Relaxed structures from a DFT study of gaseous HfCp2Cl; name: chlorobis(cyclopentadienyl)hafnium

They can include metastable forms and fragments. An ion may have rearranged or come apart. Learned potentials proposed many of the starting structures.

The neutral form of HfCp2Cl (10 C, 1 Cl, 10 H and 1 Hf atoms, doublet), relaxed in ωB97X-D3(BJ):
22
pbc="F F F"
Hf 0.59 0.138 0.091
C 1.015 0.141 -2.371
C 0.76 1.479 -2
C -0.58 1.567 -1.526
C -1.153 0.268 -1.634
C -0.161 -0.622 -2.134
H 1.969 -0.249 -2.725
H 1.485 2.292 -2.02
H -1.093 2.475 -1.211
H -2.182 0.006 -1.395
H -0.293 -1.682 -2.348
C -1.029 0.336 1.945
C -1.33 -0.867 1.247
C -0.235 -1.764 1.403
C 0.724 -1.12 2.235
C 0.239 0.164 2.564
H -1.673 1.211 2.033
H -2.249 -1.075 0.702
H -0.176 -2.784 1.023
H 1.695 -1.523 2.522
H 0.772 0.915 3.148
Cl 2.904 0.694 0.451

The cation of HfCp2Cl (10 C, 1 Cl, 10 H and 1 Hf atoms, charge +1, singlet), relaxed in ωB97X-D3(BJ):
22
pbc="F F F"
Hf 0.132 0.347 0.523
C -1.565 0.651 -1.206
C -1.675 1.769 -0.329
C -0.489 2.535 -0.437
C 0.365 1.887 -1.372
C -0.307 0.735 -1.862
H -2.328 -0.11 -1.375
H -2.526 2.001 0.315
H -0.26 3.444 0.119
H 1.353 2.235 -1.684
H 0.073 0.046 -2.616
C -0.495 -1.981 0.942
C 0.469 -1.639 1.937
C 1.697 -1.383 1.284
C 1.501 -1.572 -0.118
C 0.154 -1.971 -0.32
H -1.537 -2.252 1.125
H 0.288 -1.561 3.01
H 2.625 -1.079 1.771
H 2.266 -1.48 -0.892
H -0.306 -2.218 -1.276
Cl 0.564 1.598 2.459

The anion of HfCp2Cl (10 C, 1 Cl, 10 H and 1 Hf atoms, charge -1, singlet), relaxed in ωB97X-D3(BJ):
22
pbc="F F F"
Hf 0.539 0.148 0.069
C 1.027 0.051 -2.407
C 0.624 1.368 -2.142
C -0.702 1.36 -1.609
C -1.124 -0.022 -1.603
C -0.027 -0.849 -2.054
H 2.031 -0.245 -2.717
H 1.269 2.245 -2.215
H -1.326 2.235 -1.43
H -2.277 -0.847 0.807
H -0.058 -1.916 -2.27
C -0.936 0.581 1.929
C -1.32 -0.656 1.289
C -0.271 -1.631 1.485
C 0.707 -0.998 2.314
C 0.311 0.32 2.579
H -1.553 1.469 2.059
H -2.127 -0.375 -1.373
H -0.303 -2.688 1.225
H 1.67 -1.429 2.593
H 0.92 1.065 3.094
Cl 2.927 0.812 0.378
